Relaxed point defects in GdAg2Au (Pmmn)

Each is one defect in a periodic cell, named by the atoms that it adds and removes. Nearby atoms may have rearranged, and its site needn't be the most stable one. Unless it was free, the lattice is the bulk crystal's, which may come from another functional.

One Ag vacancy (Ag31Au16Gd16, net moment 0.1 μB), relaxed in r2SCAN:
63
Lattice="-10.0863 -6.0004 0 -20.1726 0 0 10.0863 12.0008 -10.7397" pbc="T T T"
Gd -13.872 7.49 -10.029
Gd -8.825 7.484 -10.043
Gd -3.779 7.49 -10.029
Gd 1.261 7.559 -9.925
Au -8.825 10.497 -9.858
Au -3.794 10.498 -9.839
Au 6.316 10.498 -9.839
Au 1.261 10.497 -9.697
Ag -16.393 6.034 -8.802
Ag -11.333 6.013 -8.787
Ag -6.318 6.013 -8.787
Ag -1.258 6.034 -8.802
Ag -11.348 8.96 -8.803
Ag -6.303 8.96 -8.803
Ag -1.278 8.991 -8.81
Ag 3.8 8.991 -8.81
Ag -18.912 2.994 -7.318
Ag -13.863 3.024 -7.308
Ag -3.788 3.024 -7.308
Ag -13.834 5.941 -7.301
Ag -3.817 5.941 -7.301
Ag 1.261 5.872 -7.321
Ag -8.825 6.025 -7.286
Au -21.436 1.487 -6.268
Au -16.387 1.487 -6.268
Au -11.381 1.484 -6.33
Au -6.27 1.484 -6.33
Gd -16.386 4.491 -6.082
Gd -11.259 4.467 -6.091
Gd -6.392 4.467 -6.091
Gd -1.265 4.491 -6.082
Gd -8.825 1.561 -4.803
Gd -13.872 1.504 -4.657
Gd -3.779 1.504 -4.657
Gd -18.912 1.516 -4.632
Au -13.827 4.499 -4.486
Au -3.824 4.499 -4.486
Au 1.261 4.527 -4.469
Au -8.825 4.527 -4.378
Ag -21.436 0.03 -3.431
Ag -16.388 0.03 -3.431
Ag -11.34 0.034 -3.448
Ag -6.311 0.034 -3.448
Ag -16.385 2.985 -3.417
Ag -11.346 2.955 -3.435
Ag -6.305 2.955 -3.435
Ag -1.266 2.985 -3.417
Ag -18.912 -2.994 -1.956
Ag -8.825 0.023 -2.006
Ag -23.96 -2.964 -1.937
Ag -13.864 -2.964 -1.937
Ag -8.825 -2.946 -1.914
Ag -18.912 0.019 -1.868
Ag -13.862 -0.032 -1.948
Ag -3.789 -0.032 -1.948
Au -26.501 -4.493 -0.894
Au -21.444 -4.505 -0.913
Au -16.38 -4.505 -0.913
Au -11.323 -4.493 -0.894
Gd -21.427 -1.502 -0.721
Gd -16.396 -1.502 -0.721
Gd -11.323 -1.491 -0.699
Gd -6.328 -1.491 -0.699
